Relaxed structures from a DFT study of an adlayer of atomic H on Si-terminated hexagonal MoSi2(10-11)

They can include metastable forms and reference structures, such as a clean host or a free molecule. Learned potentials proposed many of the starting structures, and made any amorphous part.

A slab (HMo18Si42), relaxed in rev-vdW-DF2 with the first 27 atoms held:
61
Lattice="10.3614 0 0 -1.1248 10.3002 0 0 0 22.5" pbc="T T F"
Si 4.466 0.665 6
Si 9.451 2.389 6.018
Si 7.545 4.098 6
Si 2.169 5.822 6.018
Si 0.262 7.532 6
Si 5.248 9.255 6.018
Si 1.502 1.751 6.596
Si 4.58 5.184 6.596
Si 7.659 8.617 6.596
Si 7.383 1.099 7.139
Mo 5.476 2.832 7.148
Si 0.1 4.532 7.139
Mo 8.555 6.265 7.148
Si 3.179 7.965 7.139
Mo 1.273 9.699 7.148
Mo 9.818 0.487 7.717
Mo 2.536 3.92 7.717
Mo 5.614 7.354 7.717
Si 3.408 1.566 8.296
Mo 8.417 3.292 8.287
Si 6.487 4.999 8.296
Mo 1.134 6.726 8.287
Si -0.796 8.433 8.296
Mo 4.213 10.159 8.287
Si 0.491 2.657 8.839
Si 3.57 6.09 8.839
Si 6.649 9.524 8.839
Si 1.39 0.375 9.374
Si 6.361 2.095 9.431
Si 4.471 3.803 9.371
Si 9.448 5.536 9.421
Si 7.554 7.239 9.371
Si 2.157 8.973 9.427
Si 8.768 1.48 10.086
Si 1.491 4.911 10.079
Si 4.558 8.348 10.069
Mo 2.342 2.556 10.478
Mo 5.424 5.993 10.483
Mo 8.518 9.421 10.489
Si 4.274 0.834 10.597
Si 7.346 4.265 10.575
Si 0.069 7.7 10.586
Mo 6.715 0.184 11.187
Mo 9.775 3.637 11.173
Mo 2.499 7.056 11.167
Mo 5.254 3.053 11.61
Mo 8.334 6.474 11.619
Mo 1.066 9.923 11.616
Si 0.329 1.307 11.832
Si 3.387 4.709 11.837
Si 6.419 8.118 11.805
Si 7.646 2.436 12.238
Si 0.395 5.825 12.216
Si 3.464 9.25 12.226
Si 8.79 0.113 12.818
Si 3.214 1.752 12.832
Si 1.485 3.463 12.836
Si 6.299 5.164 12.826
Si 4.55 6.87 12.85
Si 9.056 8.513 12.868
H 0.179 9.071 13.208

A slab (HMo18Si42), relaxed in rev-vdW-DF2 with the first 27 atoms held:
61
Lattice="10.3614 0 0 -1.1248 10.3002 0 0 0 22.5" pbc="T T F"
Si 4.466 0.665 6
Si 9.451 2.389 6.018
Si 7.545 4.098 6
Si 2.169 5.822 6.018
Si 0.262 7.532 6
Si 5.248 9.255 6.018
Si 1.502 1.751 6.596
Si 4.58 5.184 6.596
Si 7.659 8.617 6.596
Si 7.383 1.099 7.139
Mo 5.476 2.832 7.148
Si 0.1 4.532 7.139
Mo 8.555 6.265 7.148
Si 3.179 7.965 7.139
Mo 1.273 9.699 7.148
Mo 9.818 0.487 7.717
Mo 2.536 3.92 7.717
Mo 5.614 7.354 7.717
Si 3.408 1.566 8.296
Mo 8.417 3.292 8.287
Si 6.487 4.999 8.296
Mo 1.134 6.726 8.287
Si -0.796 8.433 8.296
Mo 4.213 10.159 8.287
Si 0.491 2.657 8.839
Si 3.57 6.09 8.839
Si 6.649 9.524 8.839
Si 1.387 0.373 9.375
Si 6.36 2.086 9.424
Si 4.468 3.806 9.385
Si 9.452 5.542 9.427
Si 7.544 7.238 9.379
Si 2.161 8.979 9.422
Si 8.774 1.476 10.081
Si 1.485 4.905 10.072
Si 4.562 8.347 10.066
Mo 2.341 2.553 10.478
Si 7.38 4.242 10.514
Mo 5.411 5.981 10.546
Mo 8.503 9.424 10.478
Si 4.279 0.83 10.589
Si 0.064 7.707 10.579
Mo 2.472 7.067 11.145
Mo 6.708 0.192 11.182
Mo 9.793 3.621 11.184
Mo 5.267 3.035 11.622
Mo 8.355 6.479 11.615
Mo 1.062 9.918 11.608
Si 0.32 1.273 11.829
Si 3.364 4.695 11.817
Si 6.48 8.139 11.836
Si 7.685 2.382 12.23
Si 0.395 5.842 12.221
Si 3.448 9.257 12.252
Si 6.558 4.978 12.719
Si 4.479 7.005 12.736
Si 8.78 0.003 12.835
Si 3.221 1.723 12.818
Si 1.514 3.447 12.843
Si 9.402 8.607 12.824
H 4.644 6.427 14.124

A slab (HMo18Si42), relaxed in rev-vdW-DF2 with the first 27 atoms held:
61
Lattice="10.3614 0 0 -1.1248 10.3002 0 0 0 22.5" pbc="T T F"
Si 4.466 0.665 6
Si 9.451 2.389 6.018
Si 7.545 4.098 6
Si 2.169 5.822 6.018
Si 0.262 7.532 6
Si 5.248 9.255 6.018
Si 1.502 1.751 6.596
Si 4.58 5.184 6.596
Si 7.659 8.617 6.596
Si 7.383 1.099 7.139
Mo 5.476 2.832 7.148
Si 0.1 4.532 7.139
Mo 8.555 6.265 7.148
Si 3.179 7.965 7.139
Mo 1.273 9.699 7.148
Mo 9.818 0.487 7.717
Mo 2.536 3.92 7.717
Mo 5.614 7.354 7.717
Si 3.408 1.566 8.296
Mo 8.417 3.292 8.287
Si 6.487 4.999 8.296
Mo 1.134 6.726 8.287
Si -0.796 8.433 8.296
Mo 4.213 10.159 8.287
Si 0.491 2.657 8.839
Si 3.57 6.09 8.839
Si 6.649 9.524 8.839
Si 1.393 0.372 9.371
Si 6.376 2.106 9.422
Si 4.469 3.806 9.377
Si 9.437 5.534 9.43
Si 7.549 7.238 9.377
Si 2.159 8.971 9.426
Si 8.781 1.473 10.066
Si 1.479 4.914 10.078
Si 4.563 8.341 10.076
Mo 2.347 2.561 10.482
Mo 5.424 5.981 10.493
Mo 8.502 9.421 10.48
Si 4.277 0.846 10.577
Si 7.351 4.266 10.62
Si 0.071 7.707 10.587
Mo 6.699 0.197 11.155
Mo 9.787 3.619 11.18
Mo 2.494 7.065 11.172
Mo 5.26 3.052 11.633
Mo 8.348 6.49 11.618
Mo 1.058 9.929 11.612
Si 0.311 1.275 11.827
Si 3.364 4.714 11.816
Si 6.462 8.159 11.837
Si 7.706 2.321 12.196
Si 0.385 5.836 12.227
Si 3.454 9.295 12.228
Si 8.768 0.003 12.844
Si 3.221 1.735 12.822
Si 1.503 3.455 12.838
Si 4.521 6.943 12.817
Si 9.391 8.613 12.828
Si 6.32 5.416 12.876
H 5.794 3.881 13.247

A slab (HMo18Si42), relaxed in rev-vdW-DF2 with the first 27 atoms held:
61
Lattice="10.3614 0 0 -1.1248 10.3002 0 0 0 22.5" pbc="T T F"
Si 4.466 0.665 6
Si 9.451 2.389 6.018
Si 7.545 4.098 6
Si 2.169 5.822 6.018
Si 0.262 7.532 6
Si 5.248 9.255 6.018
Si 1.502 1.751 6.596
Si 4.58 5.184 6.596
Si 7.659 8.617 6.596
Si 7.383 1.099 7.139
Mo 5.476 2.832 7.148
Si 0.1 4.532 7.139
Mo 8.555 6.265 7.148
Si 3.179 7.965 7.139
Mo 1.273 9.699 7.148
Mo 9.818 0.487 7.717
Mo 2.536 3.92 7.717
Mo 5.614 7.354 7.717
Si 3.408 1.566 8.296
Mo 8.417 3.292 8.287
Si 6.487 4.999 8.296
Mo 1.134 6.726 8.287
Si -0.796 8.433 8.296
Mo 4.213 10.159 8.287
Si 0.491 2.657 8.839
Si 3.57 6.09 8.839
Si 6.649 9.524 8.839
Si 1.386 0.373 9.373
Si 6.356 2.104 9.435
Si 4.469 3.809 9.363
Si 9.435 5.545 9.42
Si 7.544 7.235 9.378
Si 2.159 8.973 9.431
Si 8.766 1.487 10.111
Si 1.482 4.918 10.073
Si 4.566 8.35 10.088
Mo 2.332 2.559 10.476
Mo 5.426 5.99 10.47
Mo 8.495 9.421 10.47
Si 4.269 0.847 10.583
Si 7.349 4.234 10.645
Si 0.07 7.707 10.591
Mo 9.803 3.652 11.126
Mo 6.708 0.192 11.196
Mo 2.505 7.066 11.183
Mo 5.229 3.064 11.589
Mo 8.342 6.475 11.618
Mo 1.046 9.924 11.612
Si 3.382 4.718 11.806
Si 6.482 8.139 11.832
Si 0.299 1.291 11.854
Si 0.39 5.833 12.221
Si 3.451 9.298 12.233
Si 7.59 2.389 12.377
Si 3.226 1.728 12.829
Si 1.481 3.45 12.815
Si 6.259 5.153 12.822
Si 4.562 6.882 12.814
Si 9.383 8.595 12.817
Si 7.659 10.293 12.812
H 8.06 2.705 13.768

A slab (HMo18Si42), relaxed in rev-vdW-DF2 with the first 27 atoms held:
61
Lattice="10.3614 0 0 -1.1248 10.3002 0 0 0 22.5" pbc="T T F"
Si 4.466 0.665 6
Si 9.451 2.389 6.018
Si 7.545 4.098 6
Si 2.169 5.822 6.018
Si 0.262 7.532 6
Si 5.248 9.255 6.018
Si 1.502 1.751 6.596
Si 4.58 5.184 6.596
Si 7.659 8.617 6.596
Si 7.383 1.099 7.139
Mo 5.476 2.832 7.148
Si 0.1 4.532 7.139
Mo 8.555 6.265 7.148
Si 3.179 7.965 7.139
Mo 1.273 9.699 7.148
Mo 9.818 0.487 7.717
Mo 2.536 3.92 7.717
Mo 5.614 7.354 7.717
Si 3.408 1.566 8.296
Mo 8.417 3.292 8.287
Si 6.487 4.999 8.296
Mo 1.134 6.726 8.287
Si -0.796 8.433 8.296
Mo 4.213 10.159 8.287
Si 0.491 2.657 8.839
Si 3.57 6.09 8.839
Si 6.649 9.524 8.839
Si 1.391 0.375 9.373
Si 6.363 2.104 9.431
Si 4.47 3.806 9.375
Si 9.447 5.537 9.43
Si 7.549 7.239 9.377
Si 2.155 8.965 9.423
Si 8.762 1.484 10.087
Si 1.493 4.919 10.088
Si 4.578 8.343 10.092
Mo 2.346 2.562 10.472
Mo 5.424 5.985 10.476
Mo 8.487 9.429 10.486
Si 4.266 0.839 10.572
Si 7.361 4.27 10.585
Si 0.075 7.707 10.593
Mo 6.69 0.191 11.205
Mo 9.792 3.625 11.176
Mo 2.514 7.05 11.185
Mo 5.27 3.046 11.615
Mo 8.348 6.477 11.611
Mo 1.055 9.931 11.615
Si 0.306 1.278 11.829
Si 3.422 4.717 11.841
Si 6.482 8.132 11.85
Si 0.386 5.837 12.237
Si 3.404 9.252 12.21
Si 7.674 2.434 12.252
Si 8.77 0.037 12.846
Si 3.215 1.751 12.813
Si 1.499 3.462 12.822
Si 6.31 5.149 12.822
Si 4.642 6.899 12.846
Si 9.386 8.604 12.823
H 4.655 10.172 12.863

A slab (H4Mo18Si42), relaxed in rev-vdW-DF2 with the first 27 atoms held:
64
Lattice="10.3614 0 0 -1.1248 10.3002 0 0 0 22.5" pbc="T T F"
Si 4.466 0.665 6
Si 9.451 2.389 6.018
Si 7.545 4.098 6
Si 2.169 5.822 6.018
Si 0.262 7.532 6
Si 5.248 9.255 6.018
Si 1.502 1.751 6.596
Si 4.58 5.184 6.596
Si 7.659 8.617 6.596
Si 7.383 1.099 7.139
Mo 5.476 2.832 7.148
Si 0.1 4.532 7.139
Mo 8.555 6.265 7.148
Si 3.179 7.965 7.139
Mo 1.273 9.699 7.148
Mo 9.818 0.487 7.717
Mo 2.536 3.92 7.717
Mo 5.614 7.354 7.717
Si 3.408 1.566 8.296
Mo 8.417 3.292 8.287
Si 6.487 4.999 8.296
Mo 1.134 6.726 8.287
Si -0.796 8.433 8.296
Mo 4.213 10.159 8.287
Si 0.491 2.657 8.839
Si 3.57 6.09 8.839
Si 6.649 9.524 8.839
Si 1.391 0.368 9.367
Si 6.362 2.094 9.423
Si 4.472 3.802 9.355
Si 9.439 5.532 9.408
Si 7.55 7.232 9.371
Si 2.163 8.961 9.417
Si 8.764 1.478 10.082
Si 1.481 4.907 10.051
Si 4.566 8.345 10.069
Mo 2.357 2.548 10.491
Mo 5.449 5.979 10.488
Mo 8.521 9.413 10.487
Si 4.267 0.822 10.564
Si 7.346 4.214 10.626
Si 0.067 7.685 10.571
Mo 9.817 3.647 11.115
Mo 6.713 0.192 11.194
Mo 2.512 7.062 11.176
Mo 5.229 3.049 11.586
Mo 8.346 6.464 11.621
Mo 1.054 9.915 11.617
Si 0.247 1.283 11.82
Si 3.332 4.704 11.787
Si 6.43 8.129 11.813
Si 0.405 5.828 12.206
Si 3.469 9.291 12.219
Si 7.6 2.404 12.375
Si 8.76 0.061 12.826
Si 1.454 3.521 12.824
Si 4.549 6.952 12.837
Si 9.066 8.505 12.848
Si 2.909 1.66 12.858
Si 5.952 5.061 12.855
H 4.405 2.203 13.205
H 7.439 5.612 13.216
H 0.183 9.071 13.214
H 8.002 2.715 13.792

A slab (H4Mo18Si42), relaxed in rev-vdW-DF2 with the first 27 atoms held:
64
Lattice="10.3614 0 0 -1.1248 10.3002 0 0 0 22.5" pbc="T T F"
Si 4.466 0.665 6
Si 9.451 2.389 6.018
Si 7.545 4.098 6
Si 2.169 5.822 6.018
Si 0.262 7.532 6
Si 5.248 9.255 6.018
Si 1.502 1.751 6.596
Si 4.58 5.184 6.596
Si 7.659 8.617 6.596
Si 7.383 1.099 7.139
Mo 5.476 2.832 7.148
Si 0.1 4.532 7.139
Mo 8.555 6.265 7.148
Si 3.179 7.965 7.139
Mo 1.273 9.699 7.148
Mo 9.818 0.487 7.717
Mo 2.536 3.92 7.717
Mo 5.614 7.354 7.717
Si 3.408 1.566 8.296
Mo 8.417 3.292 8.287
Si 6.487 4.999 8.296
Mo 1.134 6.726 8.287
Si -0.796 8.433 8.296
Mo 4.213 10.159 8.287
Si 0.491 2.657 8.839
Si 3.57 6.09 8.839
Si 6.649 9.524 8.839
Si 1.393 0.369 9.368
Si 6.364 2.09 9.42
Si 4.474 3.801 9.371
Si 9.449 5.522 9.415
Si 7.554 7.232 9.37
Si 2.157 8.951 9.407
Si 8.761 1.479 10.067
Si 1.49 4.91 10.062
Si 4.577 8.335 10.06
Mo 2.367 2.553 10.492
Mo 5.448 5.977 10.494
Mo 8.507 9.423 10.504
Si 4.259 0.821 10.555
Si 7.356 4.249 10.567
Si 0.067 7.687 10.572
Mo 6.695 0.185 11.21
Mo 9.799 3.622 11.177
Mo 2.515 7.047 11.174
Mo 5.271 3.037 11.629
Mo 8.35 6.465 11.62
Mo 1.061 9.912 11.622
Si 0.264 1.268 11.797
Si 3.352 4.698 11.812
Si 6.43 8.116 11.803
Si 7.694 2.438 12.244
Si 0.404 5.839 12.214
Si 3.419 9.244 12.181
Si 2.906 1.657 12.844
Si 8.767 0.107 12.865
Si 1.478 3.531 12.85
Si 5.986 5.077 12.857
Si 4.591 6.969 12.856
Si 9.067 8.512 12.851
H 4.666 10.182 12.862
H 4.386 2.211 13.223
H 7.471 5.623 13.219
H 0.181 9.08 13.226

A slab (H4Mo18Si42), relaxed in rev-vdW-DF2 with the first 27 atoms held:
64
Lattice="10.3614 0 0 -1.1248 10.3002 0 0 0 22.5" pbc="T T F"
Si 4.466 0.665 6
Si 9.451 2.389 6.018
Si 7.545 4.098 6
Si 2.169 5.822 6.018
Si 0.262 7.532 6
Si 5.248 9.255 6.018
Si 1.502 1.751 6.596
Si 4.58 5.184 6.596
Si 7.659 8.617 6.596
Si 7.383 1.099 7.139
Mo 5.476 2.832 7.148
Si 0.1 4.532 7.139
Mo 8.555 6.265 7.148
Si 3.179 7.965 7.139
Mo 1.273 9.699 7.148
Mo 9.818 0.487 7.717
Mo 2.536 3.92 7.717
Mo 5.614 7.354 7.717
Si 3.408 1.566 8.296
Mo 8.417 3.292 8.287
Si 6.487 4.999 8.296
Mo 1.134 6.726 8.287
Si -0.796 8.433 8.296
Mo 4.213 10.159 8.287
Si 0.491 2.657 8.839
Si 3.57 6.09 8.839
Si 6.649 9.524 8.839
Si 1.393 0.368 9.369
Si 6.365 2.076 9.412
Si 4.472 3.801 9.379
Si 9.458 5.525 9.413
Si 7.552 7.232 9.371
Si 2.161 8.959 9.409
Si 8.775 1.466 10.056
Si 1.494 4.899 10.056
Si 4.558 8.349 10.052
Mo 2.365 2.542 10.495
Si 7.376 4.223 10.521
Mo 5.434 5.992 10.548
Mo 8.525 9.411 10.498
Si 4.274 0.805 10.568
Si 0.066 7.683 10.563
Mo 6.718 0.19 11.174
Mo 9.798 3.618 11.182
Mo 2.491 7.054 11.156
Mo 5.27 3.012 11.63
Mo 8.362 6.463 11.634
Mo 1.068 9.896 11.616
Si 0.272 1.259 11.801
Si 3.33 4.675 11.81
Si 6.448 8.151 11.794
Si 7.703 2.383 12.215
Si 0.415 5.838 12.21
Si 3.468 9.268 12.242
Si 6.269 4.983 12.663
Si 4.501 7.034 12.749
Si 9.085 8.517 12.848
Si 8.765 0.082 12.859
Si 2.896 1.633 12.856
Si 1.475 3.512 12.857
H 4.375 2.182 13.222
H 0.203 9.064 13.222
H 7.576 5.689 13.289
H 4.77 6.422 14.118

A slab (H4Mo18Si42), relaxed in rev-vdW-DF2 with the first 27 atoms held:
64
Lattice="10.3614 0 0 -1.1248 10.3002 0 0 0 22.5" pbc="T T F"
Si 4.466 0.665 6
Si 9.451 2.389 6.018
Si 7.545 4.098 6
Si 2.169 5.822 6.018
Si 0.262 7.532 6
Si 5.248 9.255 6.018
Si 1.502 1.751 6.596
Si 4.58 5.184 6.596
Si 7.659 8.617 6.596
Si 7.383 1.099 7.139
Mo 5.476 2.832 7.148
Si 0.1 4.532 7.139
Mo 8.555 6.265 7.148
Si 3.179 7.965 7.139
Mo 1.273 9.699 7.148
Mo 9.818 0.487 7.717
Mo 2.536 3.92 7.717
Mo 5.614 7.354 7.717
Si 3.408 1.566 8.296
Mo 8.417 3.292 8.287
Si 6.487 4.999 8.296
Mo 1.134 6.726 8.287
Si -0.796 8.433 8.296
Mo 4.213 10.159 8.287
Si 0.491 2.657 8.839
Si 3.57 6.09 8.839
Si 6.649 9.524 8.839
Si 1.388 0.365 9.372
Si 6.366 2.106 9.419
Si 4.47 3.804 9.358
Si 9.431 5.518 9.413
Si 7.544 7.231 9.382
Si 2.173 8.966 9.416
Si 8.767 1.475 10.06
Si 1.483 4.904 10.052
Si 4.571 8.34 10.073
Mo 2.359 2.55 10.493
Mo 5.446 5.977 10.484
Si 0.09 7.658 10.506
Mo 8.493 9.405 10.533
Si 4.262 0.829 10.554
Si 7.353 4.216 10.636
Mo 9.821 3.638 11.119
Mo 6.681 0.206 11.166
Mo 2.52 7.062 11.188
Mo 5.237 3.05 11.586
Mo 8.359 6.462 11.625
Mo 1.059 9.902 11.618
Si 0.244 1.262 11.835
Si 3.338 4.702 11.79
Si 6.45 8.129 11.817
Si 0.407 5.819 12.214
Si 3.472 9.308 12.215
Si 7.609 2.389 12.395
Si 8.686 0.084 12.728
Si -0.757 8.436 12.702
Si 1.466 3.512 12.828
Si 4.571 6.956 12.832
Si 2.912 1.648 12.863
Si 5.956 5.062 12.859
H 4.409 2.189 13.2
H 7.443 5.61 13.215
H 7.966 2.703 13.826
H 7.791 9.799 14.106

A slab (H6Mo18Si42), relaxed in rev-vdW-DF2 with the first 27 atoms held:
66
Lattice="10.3614 0 0 -1.1248 10.3002 0 0 0 22.5" pbc="T T F"
Si 4.466 0.665 6
Si 9.451 2.389 6.018
Si 7.545 4.098 6
Si 2.169 5.822 6.018
Si 0.262 7.532 6
Si 5.248 9.255 6.018
Si 1.502 1.751 6.596
Si 4.58 5.184 6.596
Si 7.659 8.617 6.596
Si 7.383 1.099 7.139
Mo 5.476 2.832 7.148
Si 0.1 4.532 7.139
Mo 8.555 6.265 7.148
Si 3.179 7.965 7.139
Mo 1.273 9.699 7.148
Mo 9.818 0.487 7.717
Mo 2.536 3.92 7.717
Mo 5.614 7.354 7.717
Si 3.408 1.566 8.296
Mo 8.417 3.292 8.287
Si 6.487 4.999 8.296
Mo 1.134 6.726 8.287
Si -0.796 8.433 8.296
Mo 4.213 10.159 8.287
Si 0.491 2.657 8.839
Si 3.57 6.09 8.839
Si 6.649 9.524 8.839
Si 1.386 0.365 9.359
Si 6.353 2.102 9.416
Si 4.465 3.798 9.359
Si 9.432 5.535 9.416
Si 7.544 7.231 9.359
Si 2.15 8.969 9.415
Si 8.763 1.481 10.072
Si 1.48 4.914 10.072
Si 4.559 8.347 10.072
Mo 2.362 2.544 10.477
Mo 5.441 5.978 10.477
Mo 8.52 9.411 10.477
Si 4.263 0.78 10.62
Si 7.342 4.213 10.62
Si 0.06 7.647 10.62
Mo 6.744 0.214 11.124
Mo 9.823 3.647 11.124
Mo 2.54 7.08 11.124
Mo 5.226 3.048 11.588
Mo 8.305 6.481 11.587
Mo 1.023 9.915 11.587
Si 0.241 1.28 11.809
Si 3.32 4.713 11.809
Si 6.399 8.147 11.809
Si 7.612 2.409 12.371
Si 0.33 5.843 12.371
Si 3.409 9.276 12.371
Si 8.734 0.056 12.792
Si 1.452 3.489 12.792
Si 4.531 6.922 12.792
Si 2.885 1.631 12.851
Si 5.965 5.065 12.851
Si 9.043 8.498 12.851
H 4.387 2.168 13.194
H 7.467 5.601 13.194
H 0.184 9.034 13.194
H 7.98 2.69 13.804
H 0.698 6.124 13.804
H 3.777 9.557 13.804

A slab (H6Mo18Si42), relaxed in rev-vdW-DF2 with the first 27 atoms held:
66
Lattice="10.3614 0 0 -1.1248 10.3002 0 0 0 22.5" pbc="T T F"
Si 4.466 0.665 6
Si 9.451 2.389 6.018
Si 7.545 4.098 6
Si 2.169 5.822 6.018
Si 0.262 7.532 6
Si 5.248 9.255 6.018
Si 1.502 1.751 6.596
Si 4.58 5.184 6.596
Si 7.659 8.617 6.596
Si 7.383 1.099 7.139
Mo 5.476 2.832 7.148
Si 0.1 4.532 7.139
Mo 8.555 6.265 7.148
Si 3.179 7.965 7.139
Mo 1.273 9.699 7.148
Mo 9.818 0.487 7.717
Mo 2.536 3.92 7.717
Mo 5.614 7.354 7.717
Si 3.408 1.566 8.296
Mo 8.417 3.292 8.287
Si 6.487 4.999 8.296
Mo 1.134 6.726 8.287
Si -0.796 8.433 8.296
Mo 4.213 10.159 8.287
Si 0.491 2.657 8.839
Si 3.57 6.09 8.839
Si 6.649 9.524 8.839
Si 1.386 0.365 9.371
Si 6.36 2.096 9.428
Si 4.467 3.801 9.356
Si 9.437 5.53 9.414
Si 7.55 7.231 9.36
Si 2.151 8.961 9.401
Si 4.574 8.337 10.049
Si 8.768 1.481 10.084
Si 1.483 4.91 10.066
Si 4.258 0.829 10.548
Mo 2.359 2.55 10.481
Mo 5.446 5.977 10.483
Mo 8.516 9.414 10.486
Si 7.349 4.218 10.612
Si 0.065 7.647 10.621
Mo 9.828 3.643 11.131
Mo 2.545 7.074 11.113
Mo 6.703 0.199 11.243
Mo 5.228 3.06 11.588
Mo 8.315 6.466 11.588
Mo 1.06 9.914 11.621
Si 0.248 1.277 11.826
Si 3.317 4.717 11.812
Si 6.421 8.117 11.799
Si 3.424 9.247 12.168
Si 7.617 2.447 12.384
Si 0.343 5.833 12.363
Si 8.782 0.068 12.839
Si 2.915 1.662 12.846
Si 1.457 3.498 12.803
Si 4.564 6.961 12.822
Si 9.05 8.482 12.838
Si 5.966 5.073 12.854
H 4.681 10.204 12.865
H 4.409 2.21 13.198
H 7.47 5.6 13.2
H 0.169 9.047 13.214
H 7.954 2.669 13.835
H 0.721 6.152 13.785

A slab (H6Mo18Si42), relaxed in rev-vdW-DF2 with the first 27 atoms held:
66
Lattice="10.3614 0 0 -1.1248 10.3002 0 0 0 22.5" pbc="T T F"
Si 4.466 0.665 6
Si 9.451 2.389 6.018
Si 7.545 4.098 6
Si 2.169 5.822 6.018
Si 0.262 7.532 6
Si 5.248 9.255 6.018
Si 1.502 1.751 6.596
Si 4.58 5.184 6.596
Si 7.659 8.617 6.596
Si 7.383 1.099 7.139
Mo 5.476 2.832 7.148
Si 0.1 4.532 7.139
Mo 8.555 6.265 7.148
Si 3.179 7.965 7.139
Mo 1.273 9.699 7.148
Mo 9.818 0.487 7.717
Mo 2.536 3.92 7.717
Mo 5.614 7.354 7.717
Si 3.408 1.566 8.296
Mo 8.417 3.292 8.287
Si 6.487 4.999 8.296
Mo 1.134 6.726 8.287
Si -0.796 8.433 8.296
Mo 4.213 10.159 8.287
Si 0.491 2.657 8.839
Si 3.57 6.09 8.839
Si 6.649 9.524 8.839
Si 1.389 0.364 9.358
Si 6.359 2.091 9.405
Si 4.463 3.795 9.376
Si 9.447 5.53 9.421
Si 7.546 7.23 9.356
Si 2.151 8.964 9.413
Si 8.767 1.469 10.051
Si 1.489 4.909 10.082
Si 4.559 8.336 10.052
Mo 2.371 2.541 10.481
Si 7.368 4.226 10.521
Mo 5.441 5.968 10.51
Mo 8.521 9.407 10.486
Si 4.269 0.784 10.611
Si 0.061 7.648 10.619
Mo 6.739 0.214 11.121
Mo 2.532 7.076 11.134
Mo 9.8 3.622 11.186
Mo 5.271 3.027 11.628
Mo 8.311 6.48 11.602
Mo 1.03 9.907 11.59
Si 0.261 1.263 11.793
Si 3.333 4.688 11.826
Si 6.441 8.176 11.794
Si 7.697 2.401 12.214
Si 0.318 5.846 12.376
Si 3.391 9.324 12.384
Si 6.162 5.045 12.737
Si 4.522 7.028 12.656
Si 8.743 0.084 12.824
Si 2.875 1.625 12.845
Si 1.463 3.489 12.821
Si 9.056 8.51 12.857
H 4.365 2.176 13.21
H 7.622 5.598 13.212
H 0.195 9.043 13.206
H 5.284 5.999 13.833
H 0.706 6.12 13.805
H 3.775 9.589 13.817

A slab (H6Mo18Si42), relaxed in rev-vdW-DF2 with the first 27 atoms held:
66
Lattice="10.3614 0 0 -1.1248 10.3002 0 0 0 22.5" pbc="T T F"
Si 4.466 0.665 6
Si 9.451 2.389 6.018
Si 7.545 4.098 6
Si 2.169 5.822 6.018
Si 0.262 7.532 6
Si 5.248 9.255 6.018
Si 1.502 1.751 6.596
Si 4.58 5.184 6.596
Si 7.659 8.617 6.596
Si 7.383 1.099 7.139
Mo 5.476 2.832 7.148
Si 0.1 4.532 7.139
Mo 8.555 6.265 7.148
Si 3.179 7.965 7.139
Mo 1.273 9.699 7.148
Mo 9.818 0.487 7.717
Mo 2.536 3.92 7.717
Mo 5.614 7.354 7.717
Si 3.408 1.566 8.296
Mo 8.417 3.292 8.287
Si 6.487 4.999 8.296
Mo 1.134 6.726 8.287
Si -0.796 8.433 8.296
Mo 4.213 10.159 8.287
Si 0.491 2.657 8.839
Si 3.57 6.09 8.839
Si 6.649 9.524 8.839
Si 1.391 0.363 9.373
Si 6.361 2.083 9.409
Si 4.47 3.797 9.373
Si 9.44 5.516 9.409
Si 7.549 7.23 9.373
Si 2.157 8.95 9.409
Si 8.776 1.472 10.061
Si 1.493 4.905 10.061
Si 4.572 8.339 10.061
Mo 2.359 2.552 10.496
Mo 5.438 5.986 10.496
Mo 8.516 9.419 10.496
Si 4.264 0.818 10.554
Si 7.343 4.252 10.554
Si 0.061 7.685 10.554
Mo 6.716 0.173 11.2
Mo 9.795 3.606 11.2
Mo 2.513 7.04 11.2
Mo 5.279 3.035 11.634
Mo 8.358 6.468 11.635
Mo 1.075 9.902 11.634
Si 0.278 1.245 11.798
Si 3.357 4.678 11.798
Si 6.435 8.112 11.798
Si 7.646 2.401 12.211
Si 0.363 5.834 12.211
Si 3.442 9.268 12.211
Si 2.913 1.654 12.849
Si 5.992 5.087 12.849
Si 9.071 8.521 12.849
Si 8.796 0.12 12.865
H 8.918 3.314 12.864
Si 1.513 3.553 12.865
H 1.635 6.747 12.864
Si 4.592 6.987 12.865
H 4.714 10.181 12.864
H 4.402 2.2 13.223
H 7.481 5.634 13.223
H 0.199 9.067 13.223

A slab (H10Mo18Si42), relaxed in rev-vdW-DF2 with the first 27 atoms held:
70
Lattice="10.3614 0 0 -1.1248 10.3002 0 0 0 22.5" pbc="T T F"
Si 4.466 0.665 6
Si 9.451 2.389 6.018
Si 7.545 4.098 6
Si 2.169 5.822 6.018
Si 0.262 7.532 6
Si 5.248 9.255 6.018
Si 1.502 1.751 6.596
Si 4.58 5.184 6.596
Si 7.659 8.617 6.596
Si 7.383 1.099 7.139
Mo 5.476 2.832 7.148
Si 0.1 4.532 7.139
Mo 8.555 6.265 7.148
Si 3.179 7.965 7.139
Mo 1.273 9.699 7.148
Mo 9.818 0.487 7.717
Mo 2.536 3.92 7.717
Mo 5.614 7.354 7.717
Si 3.408 1.566 8.296
Mo 8.417 3.292 8.287
Si 6.487 4.999 8.296
Mo 1.134 6.726 8.287
Si -0.796 8.433 8.296
Mo 4.213 10.159 8.287
Si 0.491 2.657 8.839
Si 3.57 6.09 8.839
Si 6.649 9.524 8.839
Si 1.375 0.367 9.384
Si 6.375 2.095 9.403
Si 4.462 3.8 9.371
Si 9.444 5.535 9.386
Si 7.532 7.228 9.385
Si 2.166 8.964 9.394
Si 8.78 1.447 10.044
Si 1.492 4.884 10.034
Si 4.575 8.326 10.043
Si 4.282 0.796 10.498
Si 7.357 4.189 10.544
Si 0.076 7.654 10.506
Mo 2.345 2.516 10.621
Mo 5.44 5.949 10.6
Mo 8.519 9.371 10.597
Mo 9.788 3.637 11.039
Mo 6.697 0.198 11.117
Mo 2.484 7.066 11.09
Mo 5.267 3.009 11.576
Mo 8.369 6.426 11.592
Mo 1.084 9.874 11.592
Si 0.24 1.253 11.88
Si 3.336 4.664 11.86
Si 6.438 8.092 11.863
Si 0.415 5.796 12.179
Si 3.492 9.254 12.189
Si 7.671 2.421 12.363
Si 8.614 0.114 12.774
Si 1.272 3.591 12.806
Si 4.376 7.018 12.792
Si 3.215 1.521 12.863
Si 6.237 4.933 12.86
Si 9.349 8.371 12.867
H 4.797 1.985 13.068
H 7.815 5.405 13.067
H 0.55 8.877 13.074
H 7.989 2.664 13.823
H 1.104 3.148 14.228
H 4.225 6.58 14.217
H 7.342 10 14.207
H 2.927 1.896 14.284
H 5.973 5.263 14.297
H 9.091 8.672 14.311
